Relaxed structures from a DFT study of an adlayer of CH on Pt(111)

They can include metastable forms and reference structures, such as a clean host or a free molecule. Learned potentials proposed many of the starting structures, and made any amorphous part.

A slab (C9H9Pt76), relaxed in rev-vdW-DF2 with the first 38 atoms held:
94
Lattice="12.1874 0 0 -6.0937 10.5546 0 0 0 22.5" pbc="T T F"
Pt 0 0 6
Pt 4.811 0.555 6
Pt 9.622 1.111 6
Pt 2.245 1.667 6
Pt 7.056 2.222 6
Pt -0.321 2.777 6
Pt 4.49 3.333 6
Pt 9.301 3.889 6
Pt 1.924 4.444 6
Pt 6.735 5 6
Pt -0.641 5.555 6
Pt 4.169 6.111 6
Pt -3.207 6.666 6
Pt 1.604 7.222 6
Pt 6.414 7.777 6
Pt -0.962 8.333 6
Pt 3.849 8.888 6
Pt -3.528 9.444 6
Pt 1.283 9.999 6
Pt 3.207 0.37 8.283
Pt 8.018 0.926 8.283
Pt 0.641 1.481 8.283
Pt 5.452 2.037 8.283
Pt 10.263 2.592 8.283
Pt 2.886 3.148 8.283
Pt 7.697 3.703 8.283
Pt 0.321 4.259 8.283
Pt 5.132 4.814 8.283
Pt -2.245 5.37 8.283
Pt 2.566 5.925 8.283
Pt 7.377 6.481 8.283
Pt 0 7.036 8.283
Pt 4.811 7.592 8.283
Pt -2.566 8.147 8.283
Pt 2.245 8.703 8.283
Pt -5.132 9.258 8.283
Pt -0.321 9.814 8.283
Pt 4.49 10.369 8.283
Pt 1.292 2.967 10.541
Pt -4.167 7.952 10.542
Pt 2.883 10.184 10.541
Pt 1.585 0.18 10.597
Pt 6.411 0.758 10.575
Pt 11.241 1.278 10.595
Pt 3.848 1.862 10.584
Pt 8.651 2.394 10.589
Pt 6.095 3.518 10.574
Pt -1.271 4.079 10.593
Pt 3.551 4.624 10.574
Pt 8.326 5.165 10.576
Pt 0.958 5.753 10.573
Pt 5.789 6.292 10.586
Pt -1.587 6.843 10.572
Pt 3.199 7.407 10.594
Pt 0.632 8.504 10.572
Pt 5.465 9.088 10.594
Pt -1.92 9.613 10.594
Pt 1.958 4.444 12.831
Pt -3.211 6.641 12.832
Pt 1.276 10.017 12.832
Pt 4.753 0.49 12.879
Pt 9.608 1.133 12.898
Pt 2.281 1.668 12.893
Pt -0.298 2.795 12.886
Pt 9.392 3.86 12.877
Pt 4.156 6.194 12.882
Pt 6.409 7.747 12.894
Pt 3.834 8.888 12.884
Pt -3.512 9.417 12.886
Pt 7.065 2.184 13.08
Pt 4.462 3.342 13.073
Pt 6.772 5.022 13.079
Pt 1.637 7.231 13.133
Pt -0.976 8.346 13.148
Pt -0.64 5.519 13.151
Pt -6.087 10.552 13.512
C 5.372 1.888 14.136
C 7.872 3.699 14.137
C 5.056 4.953 14.136
C 0.76 1.71 14.19
C 1.09 5.595 14.184
C -1.783 6.819 14.188
C 0.721 8.689 14.185
C -4.981 9.042 14.191
C 4.24 10.345 14.189
H 5.343 1.84 15.234
H 0.881 1.99 15.246
H 7.931 3.705 15.234
H 5.023 4.992 15.234
H -4.803 8.797 15.248
H 3.936 10.309 15.245
H 1.175 5.504 15.276
H -1.907 6.803 15.28
H 0.771 8.798 15.278

A slab (C9H9Pt76), relaxed in rev-vdW-DF2 with the first 38 atoms held:
94
Lattice="12.1874 0 0 -6.0937 10.5546 0 0 0 22.5" pbc="T T F"
Pt 0 0 6
Pt 4.811 0.555 6
Pt 9.622 1.111 6
Pt 2.245 1.667 6
Pt 7.056 2.222 6
Pt -0.321 2.777 6
Pt 4.49 3.333 6
Pt 9.301 3.889 6
Pt 1.924 4.444 6
Pt 6.735 5 6
Pt -0.641 5.555 6
Pt 4.169 6.111 6
Pt -3.207 6.666 6
Pt 1.604 7.222 6
Pt 6.414 7.777 6
Pt -0.962 8.333 6
Pt 3.849 8.888 6
Pt -3.528 9.444 6
Pt 1.283 9.999 6
Pt 3.207 0.37 8.283
Pt 8.018 0.926 8.283
Pt 0.641 1.481 8.283
Pt 5.452 2.037 8.283
Pt 10.263 2.592 8.283
Pt 2.886 3.148 8.283
Pt 7.697 3.703 8.283
Pt 0.321 4.259 8.283
Pt 5.132 4.814 8.283
Pt -2.245 5.37 8.283
Pt 2.566 5.925 8.283
Pt 7.377 6.481 8.283
Pt 0 7.036 8.283
Pt 4.811 7.592 8.283
Pt -2.566 8.147 8.283
Pt 2.245 8.703 8.283
Pt -5.132 9.258 8.283
Pt -0.321 9.814 8.283
Pt 4.49 10.369 8.283
Pt 1.292 2.954 10.544
Pt 0.945 5.731 10.547
Pt -4.171 7.947 10.546
Pt 1.576 0.179 10.597
Pt 6.403 0.759 10.586
Pt 11.224 1.264 10.594
Pt 3.857 1.847 10.618
Pt 8.643 2.382 10.584
Pt 6.092 3.515 10.569
Pt -1.278 4.07 10.597
Pt 3.546 4.615 10.575
Pt 8.324 5.159 10.574
Pt 5.789 6.288 10.585
Pt -1.596 6.846 10.566
Pt 3.214 7.408 10.567
Pt 0.621 8.51 10.577
Pt 5.452 9.087 10.609
Pt -1.929 9.643 10.589
Pt 2.852 10.171 10.562
Pt -3.222 6.602 12.848
Pt 9.577 1.107 12.894
Pt 2.275 1.677 12.899
Pt -0.311 2.763 12.884
Pt 9.382 3.828 12.875
Pt 1.947 4.446 12.854
Pt 4.139 6.211 12.885
Pt 1.592 7.199 12.924
Pt 6.392 7.736 12.899
Pt 3.773 8.872 12.922
Pt -3.531 9.401 12.861
Pt 1.254 9.972 12.93
Pt 4.736 0.487 12.999
Pt 4.445 3.383 13.042
Pt -1 8.222 12.999
Pt 7.042 2.187 13.053
Pt 6.763 5.022 13.073
Pt -0.648 5.448 13.18
Pt 6.077 10.532 13.455
C 7.856 3.693 14.126
C 5.048 4.974 14.132
C 1.11 5.703 14.137
C -0.31 9.723 14.123
C 0.743 1.674 14.182
C 5.361 1.996 14.154
C -1.765 6.79 14.18
C -4.995 9.043 14.174
C 4.232 10.337 14.19
H 0.843 1.929 15.247
H 7.906 3.688 15.223
H 5.016 5.008 15.23
H 1.248 5.71 15.228
H -4.819 8.825 15.236
H -0.247 9.756 15.22
H 5.382 1.995 15.252
H -1.872 6.836 15.272
H 3.971 10.325 15.257

A slab (C9H9Pt76), relaxed in rev-vdW-DF2 with the first 38 atoms held:
94
Lattice="12.1874 0 0 -6.0937 10.5546 0 0 0 22.5" pbc="T T F"
Pt 0 0 6
Pt 4.811 0.555 6
Pt 9.622 1.111 6
Pt 2.245 1.667 6
Pt 7.056 2.222 6
Pt -0.321 2.777 6
Pt 4.49 3.333 6
Pt 9.301 3.889 6
Pt 1.924 4.444 6
Pt 6.735 5 6
Pt -0.641 5.555 6
Pt 4.169 6.111 6
Pt -3.207 6.666 6
Pt 1.604 7.222 6
Pt 6.414 7.777 6
Pt -0.962 8.333 6
Pt 3.849 8.888 6
Pt -3.528 9.444 6
Pt 1.283 9.999 6
Pt 3.207 0.37 8.283
Pt 8.018 0.926 8.283
Pt 0.641 1.481 8.283
Pt 5.452 2.037 8.283
Pt 10.263 2.592 8.283
Pt 2.886 3.148 8.283
Pt 7.697 3.703 8.283
Pt 0.321 4.259 8.283
Pt 5.132 4.814 8.283
Pt -2.245 5.37 8.283
Pt 2.566 5.925 8.283
Pt 7.377 6.481 8.283
Pt 0 7.036 8.283
Pt 4.811 7.592 8.283
Pt -2.566 8.147 8.283
Pt 2.245 8.703 8.283
Pt -5.132 9.258 8.283
Pt -0.321 9.814 8.283
Pt 4.49 10.369 8.283
Pt 6.402 0.733 10.546
Pt -4.164 7.959 10.541
Pt 1.575 0.184 10.598
Pt 11.231 1.289 10.611
Pt 3.832 1.861 10.584
Pt 8.65 2.388 10.591
Pt 1.254 2.956 10.579
Pt 6.079 3.518 10.557
Pt -1.277 4.074 10.606
Pt 3.526 4.618 10.578
Pt 8.321 5.162 10.565
Pt 0.953 5.751 10.569
Pt 5.769 6.319 10.554
Pt -1.595 6.843 10.57
Pt 3.191 7.408 10.601
Pt 0.631 8.504 10.569
Pt 5.46 9.105 10.591
Pt -1.925 9.617 10.601
Pt 2.898 10.203 10.568
Pt 1.922 4.431 12.845
Pt 1.288 10.009 12.824
Pt 4.778 0.506 12.911
Pt 2.277 1.659 12.88
Pt 7.018 2.227 12.926
Pt 9.205 3.942 12.889
Pt 6.726 5.016 12.937
Pt 4.166 6.165 12.914
Pt -3.255 6.636 12.858
Pt 6.415 7.758 12.889
Pt 3.855 8.858 12.865
Pt -3.497 9.431 12.884
Pt 9.541 1.128 13.042
Pt -0.364 2.823 13.012
Pt 4.435 3.341 13.068
Pt -0.651 5.582 13.072
Pt 1.661 7.231 13.133
Pt -0.977 8.361 13.143
Pt -6.092 10.553 13.541
C 5.451 1.935 14.107
C 10.129 2.717 14.122
C 5.137 4.923 14.117
C 0.805 1.68 14.224
C 1.057 5.616 14.168
C -1.801 6.839 14.174
C 0.725 8.684 14.178
C -4.969 9.048 14.181
C 4.255 10.25 14.235
H 5.505 1.9 15.204
H 10.132 2.751 15.22
H 5.17 4.966 15.214
H -4.795 8.798 15.238
H 0.958 1.924 15.284
H 1.088 5.516 15.262
H -1.895 6.795 15.267
H 0.775 8.796 15.27
H 3.992 10.151 15.297

A slab (C9H9Pt76), relaxed in rev-vdW-DF2 with the first 38 atoms held:
94
Lattice="12.1874 0 0 -6.0937 10.5546 0 0 0 22.5" pbc="T T F"
Pt 0 0 6
Pt 4.811 0.555 6
Pt 9.622 1.111 6
Pt 2.245 1.667 6
Pt 7.056 2.222 6
Pt -0.321 2.777 6
Pt 4.49 3.333 6
Pt 9.301 3.889 6
Pt 1.924 4.444 6
Pt 6.735 5 6
Pt -0.641 5.555 6
Pt 4.169 6.111 6
Pt -3.207 6.666 6
Pt 1.604 7.222 6
Pt 6.414 7.777 6
Pt -0.962 8.333 6
Pt 3.849 8.888 6
Pt -3.528 9.444 6
Pt 1.283 9.999 6
Pt 3.207 0.37 8.283
Pt 8.018 0.926 8.283
Pt 0.641 1.481 8.283
Pt 5.452 2.037 8.283
Pt 10.263 2.592 8.283
Pt 2.886 3.148 8.283
Pt 7.697 3.703 8.283
Pt 0.321 4.259 8.283
Pt 5.132 4.814 8.283
Pt -2.245 5.37 8.283
Pt 2.566 5.925 8.283
Pt 7.377 6.481 8.283
Pt 0 7.036 8.283
Pt 4.811 7.592 8.283
Pt -2.566 8.147 8.283
Pt 2.245 8.703 8.283
Pt -5.132 9.258 8.283
Pt -0.321 9.814 8.283
Pt 4.49 10.369 8.283
Pt 1.283 2.948 10.541
Pt 8.351 5.166 10.545
Pt 0.948 5.721 10.544
Pt 1.567 0.163 10.591
Pt 6.418 0.742 10.585
Pt 11.226 1.255 10.592
Pt 3.839 1.812 10.585
Pt 8.651 2.373 10.582
Pt 6.097 3.501 10.553
Pt -1.278 4.066 10.606
Pt 3.549 4.61 10.559
Pt 5.792 6.291 10.588
Pt -1.594 6.846 10.567
Pt 3.213 7.41 10.579
Pt -4.197 7.947 10.576
Pt 0.628 8.508 10.576
Pt 5.449 9.076 10.628
Pt -1.925 9.629 10.588
Pt 2.877 10.145 10.6
Pt -3.233 6.617 12.847
Pt -3.51 9.418 12.841
Pt 9.587 1.112 12.871
Pt 2.263 1.663 12.888
Pt -0.328 2.771 12.883
Pt 4.468 3.329 12.922
Pt 9.357 3.845 12.906
Pt 1.971 4.395 12.883
Pt 6.744 4.953 12.925
Pt 4.161 5.996 12.866
Pt 1.573 7.143 12.882
Pt 1.274 9.957 12.929
Pt 4.753 0.495 13.026
Pt 7.055 2.168 13.046
Pt -0.993 8.226 13.002
Pt 6.402 7.673 13.051
Pt 3.763 8.813 13.056
Pt -0.654 5.443 13.187
Pt 6.084 10.522 13.463
C 5.354 2.056 14.135
C 7.782 3.736 14.097
C 1.112 5.664 14.133
C 4.719 7.4 14.133
C -0.287 9.717 14.132
C 0.734 1.675 14.17
C -1.772 6.793 14.175
C -4.927 9.093 14.207
C 4.24 10.401 14.215
H 0.838 1.923 15.236
H 5.346 2.1 15.233
H 7.78 3.793 15.195
H 1.256 5.7 15.222
H 4.708 7.353 15.23
H -0.228 9.742 15.229
H -1.89 6.843 15.266
H -4.721 8.952 15.278
H 4.003 10.446 15.286

A slab (C12H12Pt76), relaxed in rev-vdW-DF2 with the first 38 atoms held:
100
Lattice="12.1874 0 0 -6.0937 10.5546 0 0 0 22.5" pbc="T T F"
Pt 0 0 6
Pt 4.811 0.555 6
Pt 9.622 1.111 6
Pt 2.245 1.667 6
Pt 7.056 2.222 6
Pt -0.321 2.777 6
Pt 4.49 3.333 6
Pt 9.301 3.889 6
Pt 1.924 4.444 6
Pt 6.735 5 6
Pt -0.641 5.555 6
Pt 4.169 6.111 6
Pt -3.207 6.666 6
Pt 1.604 7.222 6
Pt 6.414 7.777 6
Pt -0.962 8.333 6
Pt 3.849 8.888 6
Pt -3.528 9.444 6
Pt 1.283 9.999 6
Pt 3.207 0.37 8.283
Pt 8.018 0.926 8.283
Pt 0.641 1.481 8.283
Pt 5.452 2.037 8.283
Pt 10.263 2.592 8.283
Pt 2.886 3.148 8.283
Pt 7.697 3.703 8.283
Pt 0.321 4.259 8.283
Pt 5.132 4.814 8.283
Pt -2.245 5.37 8.283
Pt 2.566 5.925 8.283
Pt 7.377 6.481 8.283
Pt 0 7.036 8.283
Pt 4.811 7.592 8.283
Pt -2.566 8.147 8.283
Pt 2.245 8.703 8.283
Pt -5.132 9.258 8.283
Pt -0.321 9.814 8.283
Pt 4.49 10.369 8.283
Pt 1.268 2.971 10.548
Pt 1.572 0.193 10.572
Pt 6.427 0.76 10.6
Pt 11.225 1.289 10.62
Pt 3.871 1.861 10.584
Pt 8.648 2.388 10.624
Pt 6.11 3.498 10.599
Pt -1.292 4.07 10.596
Pt 3.531 4.635 10.578
Pt 8.321 5.149 10.579
Pt 0.907 5.739 10.555
Pt 5.782 6.301 10.586
Pt -1.601 6.83 10.564
Pt 3.205 7.427 10.58
Pt -4.2 7.943 10.562
Pt 0.629 8.532 10.584
Pt 5.456 9.105 10.605
Pt -1.924 9.64 10.566
Pt 2.88 10.176 10.595
Pt 2.319 1.686 12.824
Pt -3.217 6.607 12.827
Pt -3.494 9.419 12.802
Pt 9.686 1.162 12.912
Pt -0.273 2.829 12.945
Pt 9.382 3.926 12.914
Pt 1.849 4.484 12.865
Pt 4.059 6.15 12.871
Pt 1.527 7.177 12.86
Pt -1.013 8.174 12.916
Pt 4.772 0.474 12.972
Pt 4.405 3.356 12.973
Pt 6.686 5.071 12.992
Pt 6.403 7.769 13.022
Pt 3.819 8.959 12.997
Pt 1.281 9.926 12.986
Pt 7.005 2.262 13.355
Pt 0.158 0.037 13.6
Pt -0.657 5.549 13.928
C 5.009 4.877 14.098
C 4.718 7.578 14.108
C -0.373 9.65 14.094
C 8.103 0.844 14.155
C 0.895 1.765 14.217
C 5.219 1.994 14.201
C 7.807 3.896 14.173
C -4.837 9.076 14.234
C 1.273 5.79 14.293
C -1.914 7.022 14.314
C 4.412 10.427 14.259
C -1.382 3.773 14.354
H 8.222 0.704 15.239
H 5.024 4.904 15.197
H 4.736 7.54 15.206
H -0.376 9.646 15.194
H 1.053 2.041 15.269
H 5.062 1.97 15.289
H 7.901 4.043 15.259
H 1.743 5.842 15.285
H -2.214 7.372 15.312
H -4.599 8.862 15.286
H 4.114 10.395 15.316
H -1.566 3.357 15.354

A slab (C12H12Pt76), relaxed in rev-vdW-DF2 with the first 38 atoms held:
100
Lattice="12.1874 0 0 -6.0937 10.5546 0 0 0 22.5" pbc="T T F"
Pt 0 0 6
Pt 4.811 0.555 6
Pt 9.622 1.111 6
Pt 2.245 1.667 6
Pt 7.056 2.222 6
Pt -0.321 2.777 6
Pt 4.49 3.333 6
Pt 9.301 3.889 6
Pt 1.924 4.444 6
Pt 6.735 5 6
Pt -0.641 5.555 6
Pt 4.169 6.111 6
Pt -3.207 6.666 6
Pt 1.604 7.222 6
Pt 6.414 7.777 6
Pt -0.962 8.333 6
Pt 3.849 8.888 6
Pt -3.528 9.444 6
Pt 1.283 9.999 6
Pt 3.207 0.37 8.283
Pt 8.018 0.926 8.283
Pt 0.641 1.481 8.283
Pt 5.452 2.037 8.283
Pt 10.263 2.592 8.283
Pt 2.886 3.148 8.283
Pt 7.697 3.703 8.283
Pt 0.321 4.259 8.283
Pt 5.132 4.814 8.283
Pt -2.245 5.37 8.283
Pt 2.566 5.925 8.283
Pt 7.377 6.481 8.283
Pt 0 7.036 8.283
Pt 4.811 7.592 8.283
Pt -2.566 8.147 8.283
Pt 2.245 8.703 8.283
Pt -5.132 9.258 8.283
Pt -0.321 9.814 8.283
Pt 4.49 10.369 8.283
Pt 8.662 2.371 10.546
Pt -4.184 7.979 10.54
Pt 1.561 0.2 10.583
Pt 6.449 0.73 10.608
Pt 11.225 1.261 10.605
Pt 3.86 1.863 10.571
Pt 1.268 2.938 10.57
Pt -1.282 4.066 10.568
Pt 3.512 4.618 10.557
Pt 8.312 5.173 10.57
Pt 0.97 5.73 10.592
Pt 5.787 6.282 10.595
Pt -1.584 6.851 10.579
Pt 3.188 7.399 10.585
Pt 0.656 8.532 10.604
Pt 5.445 9.083 10.597
Pt -1.914 9.623 10.569
Pt 2.88 10.161 10.622
Pt 6.099 3.519 10.65
Pt 4.787 0.637 12.832
Pt 9.325 3.834 12.822
Pt 4.128 6.137 12.841
Pt -3.169 6.689 12.814
Pt -3.562 9.46 12.834
Pt 9.704 1.011 12.939
Pt -0.318 2.631 12.942
Pt -0.758 5.476 12.937
Pt 6.45 7.869 12.92
Pt 3.911 8.863 12.923
Pt 2.199 1.577 12.966
Pt 7.054 2.234 12.973
Pt 4.529 3.346 12.963
Pt 1.904 4.41 12.989
Pt 1.534 7.103 13.006
Pt -1.061 8.349 13.008
Pt 1.241 9.925 13.337
Pt 6.775 5.088 13.363
Pt -6.064 10.503 13.99
C 2.903 3.06 14.109
C 0.228 4.169 14.09
C -0.15 6.966 14.117
C 8.108 0.985 14.17
C 7.874 3.656 14.165
C 4.975 4.913 14.165
C 7.564 6.727 14.162
C 2.369 8.512 14.178
C -0.575 9.909 14.169
C 1.967 0.106 14.347
C 11.05 1.481 14.393
C 5.333 8.743 14.367
H 2.883 3.061 15.208
H 8.053 3.507 15.241
H 0.239 4.161 15.19
H 4.735 4.925 15.238
H 7.689 6.92 15.236
H -0.12 6.959 15.215
H 2.442 0.114 15.337
H 8.21 1.148 15.253
H 2.497 8.409 15.265
H -0.761 9.969 15.252
H 10.767 1.849 15.389
H 5.162 8.302 15.359

A slab (C12H12Pt76), relaxed in rev-vdW-DF2 with the first 38 atoms held:
100
Lattice="12.1874 0 0 -6.0937 10.5546 0 0 0 22.5" pbc="T T F"
Pt 0 0 6
Pt 4.811 0.555 6
Pt 9.622 1.111 6
Pt 2.245 1.667 6
Pt 7.056 2.222 6
Pt -0.321 2.777 6
Pt 4.49 3.333 6
Pt 9.301 3.889 6
Pt 1.924 4.444 6
Pt 6.735 5 6
Pt -0.641 5.555 6
Pt 4.169 6.111 6
Pt -3.207 6.666 6
Pt 1.604 7.222 6
Pt 6.414 7.777 6
Pt -0.962 8.333 6
Pt 3.849 8.888 6
Pt -3.528 9.444 6
Pt 1.283 9.999 6
Pt 3.207 0.37 8.283
Pt 8.018 0.926 8.283
Pt 0.641 1.481 8.283
Pt 5.452 2.037 8.283
Pt 10.263 2.592 8.283
Pt 2.886 3.148 8.283
Pt 7.697 3.703 8.283
Pt 0.321 4.259 8.283
Pt 5.132 4.814 8.283
Pt -2.245 5.37 8.283
Pt 2.566 5.925 8.283
Pt 7.377 6.481 8.283
Pt 0 7.036 8.283
Pt 4.811 7.592 8.283
Pt -2.566 8.147 8.283
Pt 2.245 8.703 8.283
Pt -5.132 9.258 8.283
Pt -0.321 9.814 8.283
Pt 4.49 10.369 8.283
Pt 1.294 2.959 10.505
Pt 1.569 0.144 10.583
Pt 6.403 0.735 10.577
Pt 11.24 1.257 10.573
Pt 3.859 1.853 10.574
Pt 8.645 2.392 10.556
Pt 6.117 3.533 10.605
Pt -1.271 4.091 10.572
Pt 3.584 4.634 10.57
Pt 8.323 5.193 10.595
Pt 0.951 5.758 10.561
Pt 5.804 6.297 10.64
Pt -1.611 6.864 10.606
Pt 3.205 7.403 10.612
Pt -4.189 7.949 10.611
Pt 0.592 8.483 10.579
Pt 5.462 9.056 10.644
Pt -1.94 9.603 10.58
Pt 2.877 10.156 10.561
Pt 9.607 1.175 12.833
Pt 2.243 1.631 12.813
Pt 9.394 3.878 12.822
Pt 1.965 4.388 12.781
Pt 1.202 9.914 12.831
Pt 4.785 0.411 12.885
Pt -0.299 2.808 12.851
Pt 4.114 6.059 12.91
Pt -3.128 6.679 12.898
Pt 3.746 8.939 12.938
Pt -3.539 9.421 12.91
Pt 7.092 2.092 13.006
Pt 4.458 3.212 13.005
Pt -0.625 5.51 13.108
Pt 1.53 7.182 13.058
Pt 6.346 7.789 13.148
Pt 6.749 4.874 13.361
Pt 12.108 0.13 13.612
Pt -0.985 8.308 13.928
C 5.438 1.847 14.109
C 1.097 5.52 14.136
C 4.608 7.572 14.119
C 0.79 1.8 14.184
C 7.958 3.504 14.156
C 4.942 4.742 14.199
C 7.509 6.508 14.184
C 4.144 10.454 14.226
C 0.918 8.633 14.348
C -5.018 9.233 14.289
C -2.153 9.836 14.332
C -1.769 6.559 14.402
H 5.428 1.825 15.208
H 0.957 2.116 15.223
H 8.123 3.401 15.238
H 1.199 5.443 15.228
H 4.545 7.559 15.217
H 4.778 4.763 15.286
H 7.662 6.63 15.267
H -4.763 9.055 15.344
H -2.406 10.208 15.335
H 3.819 10.464 15.276
H -2.006 6.203 15.414
H 1.344 8.756 15.354

A slab (C12H12Pt76), relaxed in rev-vdW-DF2 with the first 38 atoms held:
100
Lattice="12.1874 0 0 -6.0937 10.5546 0 0 0 22.5" pbc="T T F"
Pt 0 0 6
Pt 4.811 0.555 6
Pt 9.622 1.111 6
Pt 2.245 1.667 6
Pt 7.056 2.222 6
Pt -0.321 2.777 6
Pt 4.49 3.333 6
Pt 9.301 3.889 6
Pt 1.924 4.444 6
Pt 6.735 5 6
Pt -0.641 5.555 6
Pt 4.169 6.111 6
Pt -3.207 6.666 6
Pt 1.604 7.222 6
Pt 6.414 7.777 6
Pt -0.962 8.333 6
Pt 3.849 8.888 6
Pt -3.528 9.444 6
Pt 1.283 9.999 6
Pt 3.207 0.37 8.283
Pt 8.018 0.926 8.283
Pt 0.641 1.481 8.283
Pt 5.452 2.037 8.283
Pt 10.263 2.592 8.283
Pt 2.886 3.148 8.283
Pt 7.697 3.703 8.283
Pt 0.321 4.259 8.283
Pt 5.132 4.814 8.283
Pt -2.245 5.37 8.283
Pt 2.566 5.925 8.283
Pt 7.377 6.481 8.283
Pt 0 7.036 8.283
Pt 4.811 7.592 8.283
Pt -2.566 8.147 8.283
Pt 2.245 8.703 8.283
Pt -5.132 9.258 8.283
Pt -0.321 9.814 8.283
Pt 4.49 10.369 8.283
Pt 1.28 2.977 10.535
Pt 1.585 0.157 10.585
Pt 6.412 0.745 10.578
Pt 11.259 1.275 10.586
Pt 3.858 1.866 10.562
Pt 8.653 2.403 10.572
Pt 6.109 3.526 10.565
Pt -1.267 4.086 10.578
Pt 3.553 4.639 10.579
Pt 8.353 5.188 10.602
Pt 0.929 5.764 10.595
Pt 5.807 6.298 10.599
Pt -1.567 6.852 10.625
Pt 3.19 7.413 10.605
Pt -4.161 7.938 10.597
Pt 0.608 8.493 10.599
Pt 5.473 9.075 10.595
Pt -1.923 9.603 10.573
Pt 2.892 10.169 10.555
Pt 9.624 1.164 12.834
Pt 2.304 1.66 12.804
Pt 1.915 4.454 12.821
Pt 1.261 9.975 12.832
Pt 4.797 0.455 12.877
Pt -0.263 2.789 12.913
Pt 9.4 3.907 12.863
Pt 4.09 6.103 12.883
Pt -3.06 6.658 12.876
Pt 3.823 8.952 12.939
Pt -3.518 9.398 12.877
Pt 7.088 2.168 13.027
Pt 4.47 3.285 13.014
Pt 6.413 7.696 13.017
Pt 6.769 5.009 13.06
Pt 1.502 7.209 13.071
Pt 0.018 0.024 13.62
Pt -0.576 5.466 13.912
Pt -0.936 8.39 13.901
C 5.429 1.899 14.113
C 7.848 3.686 14.112
C 5.061 4.832 14.111
C 4.713 7.573 14.083
C 0.876 1.706 14.197
C 4.229 10.468 14.225
C -1.391 3.724 14.311
C 1.336 5.638 14.343
C 0.96 8.69 14.346
C -4.961 9.058 14.254
C -2.167 9.872 14.305
C -1.922 6.79 14.562
H 5.406 1.866 15.211
H 1.04 1.999 15.244
H 7.903 3.682 15.21
H 5.051 4.873 15.21
H 4.713 7.571 15.182
H -1.593 3.304 15.306
H 1.788 5.614 15.344
H -4.741 8.856 15.312
H -2.449 10.237 15.302
H 3.901 10.472 15.274
H 1.375 8.808 15.356
H -2.418 6.73 15.541

A slab (C15H15Pt76), relaxed in rev-vdW-DF2 with the first 38 atoms held:
106
Lattice="12.1874 0 0 -6.0937 10.5546 0 0 0 22.5" pbc="T T F"
Pt 0 0 6
Pt 4.811 0.555 6
Pt 9.622 1.111 6
Pt 2.245 1.667 6
Pt 7.056 2.222 6
Pt -0.321 2.777 6
Pt 4.49 3.333 6
Pt 9.301 3.889 6
Pt 1.924 4.444 6
Pt 6.735 5 6
Pt -0.641 5.555 6
Pt 4.169 6.111 6
Pt -3.207 6.666 6
Pt 1.604 7.222 6
Pt 6.414 7.777 6
Pt -0.962 8.333 6
Pt 3.849 8.888 6
Pt -3.528 9.444 6
Pt 1.283 9.999 6
Pt 3.207 0.37 8.283
Pt 8.018 0.926 8.283
Pt 0.641 1.481 8.283
Pt 5.452 2.037 8.283
Pt 10.263 2.592 8.283
Pt 2.886 3.148 8.283
Pt 7.697 3.703 8.283
Pt 0.321 4.259 8.283
Pt 5.132 4.814 8.283
Pt -2.245 5.37 8.283
Pt 2.566 5.925 8.283
Pt 7.377 6.481 8.283
Pt 0 7.036 8.283
Pt 4.811 7.592 8.283
Pt -2.566 8.147 8.283
Pt 2.245 8.703 8.283
Pt -5.132 9.258 8.283
Pt -0.321 9.814 8.283
Pt 4.49 10.369 8.283
Pt 1.273 2.995 10.539
Pt 2.882 10.164 10.54
Pt 1.61 0.178 10.588
Pt 6.414 0.737 10.582
Pt 11.238 1.286 10.59
Pt 3.861 1.865 10.569
Pt 8.662 2.418 10.577
Pt 6.107 3.524 10.636
Pt -1.263 4.116 10.584
Pt 3.543 4.642 10.573
Pt 8.364 5.197 10.605
Pt 0.934 5.768 10.614
Pt 5.81 6.3 10.596
Pt -1.576 6.857 10.644
Pt 3.176 7.407 10.582
Pt -4.143 7.944 10.609
Pt 0.609 8.496 10.615
Pt 5.49 9.067 10.611
Pt -1.904 9.594 10.581
Pt 9.658 1.147 12.85
Pt 2.267 1.634 12.831
Pt 4.068 6.124 12.844
Pt 4.807 0.452 12.881
Pt -0.293 2.861 12.911
Pt 9.432 3.953 12.871
Pt 1.842 4.506 12.91
Pt 3.757 8.909 12.881
Pt -3.432 9.385 12.88
Pt 1.224 9.91 12.905
Pt 7.086 2.202 13.046
Pt 4.48 3.325 13.05
Pt -2.938 6.703 13.009
Pt 6.798 5.027 13.058
Pt 1.38 7.194 13.071
Pt 6.405 7.788 13.076
Pt 0.011 0.026 13.239
C 8.064 0.82 14.059
C 0.714 1.625 14.128
C 5.419 1.915 14.104
C 2.785 3.156 14.057
C 7.866 3.715 14.099
C 5.083 4.905 14.087
Pt -0.577 5.458 14.101
C 7.575 6.525 14.108
C 4.662 7.583 14.068
Pt -0.924 8.437 14.087
C 4.362 10.367 14.131
C -4.963 9.238 14.173
C -1.419 3.712 14.375
C 1.337 5.709 14.444
C 0.994 8.629 14.443
C -2.161 9.932 14.366
C -1.859 6.822 14.758
H 8.117 0.753 15.156
H 0.794 1.771 15.215
H 5.388 1.84 15.201
H 2.706 3.135 15.154
H 7.944 3.718 15.196
H 5.044 4.978 15.184
H 7.606 6.536 15.21
H 4.626 7.572 15.168
H 4.208 10.35 15.219
H -1.643 3.213 15.328
H -4.826 9.18 15.262
H -2.489 10.361 15.323
H 1.844 5.732 15.418
H 1.48 8.72 15.424
H -2.371 6.767 15.729
